Relaxed point defects in PbO (P4/nmm)

Each is one defect in a periodic cell, named by the atoms that it adds and removes. Nearby atoms may have rearranged, and its site needn't be the most stable one. Unless it was free, the lattice is the bulk crystal's, which may come from another functional.

Tl in place of one Pb atom (O50Pb49Tl, charge -1), relaxed in r2SCAN+rVV10:
100
Lattice="0 -11.9357 5.012 -7.9572 3.9786 10.0241 -11.9357 3.9786 -5.012" pbc="T T T"
Pb -12.93 -1.001 -1.199
Pb -8.934 -1.001 -1.194
Pb -12.914 2.986 -1.206
Pb -8.947 2.981 -1.205
O -10.939 -4.899 -0.059
O -12.951 -2.963 0.008
O -8.922 -2.97 0.005
O -4.969 -2.988 -0.009
O -10.933 -1.001 -0.017
O -6.937 -0.987 0
O -2.987 -1.018 0.02
O -12.924 0.985 -0.001
O -8.937 0.983 0.005
O -4.954 0.998 -0.012
O -14.921 2.983 -0.006
O -10.931 2.976 0
Pb -7 -6.968 1.175
Pb -10.936 -3.011 1.176
Pb -6.956 -2.984 1.189
Pb -2.985 -2.991 1.195
Pb -14.916 1.001 1.179
Pb -10.933 0.98 1.18
Pb -6.94 0.998 1.184
Pb -2.942 0.998 1.177
Pb -14.912 4.97 1.181
Tl -10.938 -6.963 1.354
Pb -0.975 -8.962 3.817
Pb -4.953 -8.945 3.82
Pb -12.92 -4.979 3.802
Pb -8.952 -4.977 3.8
Pb -4.976 -4.967 3.815
Pb -12.925 -0.999 3.814
Pb -8.948 -0.997 3.812
Pb -4.968 -0.991 3.814
Pb -16.905 2.993 3.818
Pb -12.924 2.977 3.817
Pb -8.948 2.981 3.818
O -1.06 -10.938 4.945
O -6.944 -8.948 5.016
O -2.989 -8.921 5.03
O -12.923 -6.963 5.001
O -8.942 -6.963 5
O -4.974 -6.949 5.005
O -14.919 -4.976 5.014
O -10.935 -4.971 5.005
O -6.956 -4.968 5.015
O -2.991 -4.96 5.005
O -12.922 -2.977 5.007
O -8.951 -2.976 5.007
O -4.976 -2.977 5.005
O -14.917 -0.993 5.007
O -10.936 -0.997 5.006
O -6.96 -0.996 5.004
O -16.905 1 5.01
O -12.924 0.99 5.005
O -8.95 0.993 5.005
O -4.97 0.996 5.005
O -14.909 2.974 5.005
O -10.935 2.976 5.009
O -6.961 2.982 5.011
O -16.884 4.954 5.019
O -12.925 4.959 5.001
O -18.897 6.886 4.955
Pb -10.934 -6.963 6.19
Pb -6.959 -6.958 6.194
Pb -2.982 -6.95 6.204
Pb -14.911 -2.986 6.197
Pb -10.938 -2.987 6.196
Pb -6.964 -2.981 6.197
Pb -14.915 0.992 6.201
Pb -10.937 0.989 6.201
Pb -6.96 0.991 6.197
Pb -18.896 4.999 6.194
Pb -14.916 4.965 6.206
Pb -4.965 -8.95 8.832
Pb -16.927 -4.961 8.828
Pb -12.946 -4.982 8.83
Pb -8.953 -4.964 8.838
Pb -4.974 -4.968 8.836
Pb -16.926 -1.012 8.827
Pb -12.945 -0.998 8.832
Pb -8.96 -0.988 8.836
Pb -12.904 2.983 8.835
Pb -8.931 2.999 8.831
O -8.952 -6.962 10.015
O -4.97 -6.958 10.021
O -14.909 -5.005 10.033
O -10.947 -4.975 10.02
O -6.963 -4.967 10.03
O -16.839 -2.987 9.954
O -12.945 -2.992 10.007
O -8.958 -2.98 10.03
O -14.909 -0.976 10.035
O -10.956 -1.005 10.023
O -6.963 -0.989 10.011
O -8.975 0.976 10.034
Pb -10.941 -6.966 11.208
Pb -6.961 -6.963 11.208
Pb -10.961 -2.989 11.211
Pb -6.961 -2.968 11.215
